Relaxed structures: Im-3m Nb(110) on Cmcm Nb2B3(010)

4 cells of Nb(110) on 3 of Nb2B3(010), with [001] along [100]; the film is strained by +0.6% and +0.2% in the plane and −0.6% along its normal. The learned potential PET-MAD placed the film on the substrate, for up to three pairs of terminations. DFT then relaxed up to 6 Å on each side of the interface, with the rest of the substrate held and the rest of the film rigid, and the same atoms of each slab alone.

The interface (B36Nb44), relaxed in r2SCAN+rVV10:
80
Lattice="0 3.3017 0 -9.3698 0 0 0 0 43.2" pbc="T T F"
Nb -8.588 1.65 7.082
Nb -5.465 1.65 7.082
Nb -2.341 1.65 7.082
B -7.026 3.297 7.78
B -3.903 3.297 7.78
B -0.78 3.297 7.78
B -8.588 3.3 8.721
B -5.465 3.3 8.721
B -2.342 3.3 8.721
Nb -7.028 1.649 9.638
Nb -3.905 1.649 9.638
Nb -0.781 1.649 9.638
B -8.59 3.3 10.52
B -5.467 3.3 10.52
B -2.343 3.3 10.52
B -7.028 3.3 11.416
B -3.905 3.3 11.416
B -0.782 3.3 11.416
Nb -8.589 1.651 12.292
Nb -5.466 1.651 12.292
Nb -2.342 1.651 12.292
B -7.027 0 13.202
B -3.904 0 13.202
B -0.781 0 13.202
B -8.589 0 14.165
B -5.466 0 14.165
B -2.342 0 14.165
Nb -7.027 1.651 14.892
Nb -3.904 1.651 14.892
Nb -0.781 1.651 14.892
Nb -8.589 0 16.742
Nb -5.466 0 16.742
Nb -2.342 0 16.742
B -7.027 1.651 17.469
B -3.904 1.651 17.469
B -0.781 1.651 17.469
B -8.589 1.651 18.433
B -5.466 1.651 18.433
B -2.342 1.651 18.433
Nb -7.027 0 19.343
Nb -3.904 0 19.343
Nb -0.781 0 19.343
B -8.59 1.649 20.237
B -5.466 1.653 20.237
B -2.343 1.651 20.237
B -7.028 1.651 21.121
B -3.906 1.651 21.126
B -0.78 1.651 21.126
Nb -8.591 0.004 22.01
Nb -5.466 3.299 22.011
Nb -2.343 3.301 22.006
B -7.028 1.651 22.933
B -3.908 1.643 22.956
B -0.78 1.658 22.958
B -2.343 1.651 23.835
B -5.465 1.632 23.875
B -8.593 1.668 23.869
Nb -7.03 0 24.602
Nb -0.787 0.037 24.648
Nb -3.898 3.265 24.645
Nb -8.279 1.103 26.808
Nb -5.716 2.183 26.771
Nb -3.387 0.84 27.161
Nb -1.209 2.555 27.193
Nb -5.869 0.774 29.246
Nb -8.105 2.521 29.255
Nb -1.079 0.887 29.367
Nb -3.54 2.443 29.357
Nb -8.159 0.824 31.584
Nb -3.474 0.824 31.584
Nb -5.817 2.475 31.584
Nb -1.132 2.475 31.584
Nb -5.817 0.822 33.917
Nb -1.132 0.822 33.917
Nb -8.16 2.472 33.917
Nb -3.475 2.472 33.917
Nb -8.159 0.817 36.13
Nb -3.474 0.817 36.13
Nb -5.817 2.468 36.13
Nb -1.132 2.468 36.13

The strained slab of Im-3m Nb(110) alone (Nb20), relaxed in r2SCAN+rVV10:
20
Lattice="0 3.3017 0 -9.3698 0 0 0 0 22.4" pbc="T T F"
Nb -8.167 0.823 6.687
Nb -3.483 0.824 6.688
Nb -5.824 2.475 6.688
Nb -1.138 2.475 6.688
Nb -5.824 0.825 8.897
Nb -1.139 0.825 8.897
Nb -8.167 2.476 8.897
Nb -3.482 2.477 8.897
Nb -8.167 0.827 11.2
Nb -3.482 0.827 11.2
Nb -5.824 2.478 11.2
Nb -1.139 2.478 11.2
Nb -5.824 0.825 13.533
Nb -1.14 0.825 13.533
Nb -8.167 2.476 13.533
Nb -3.482 2.476 13.533
Nb -8.166 0.82 15.746
Nb -3.481 0.82 15.746
Nb -5.824 2.471 15.746
Nb -1.139 2.471 15.746
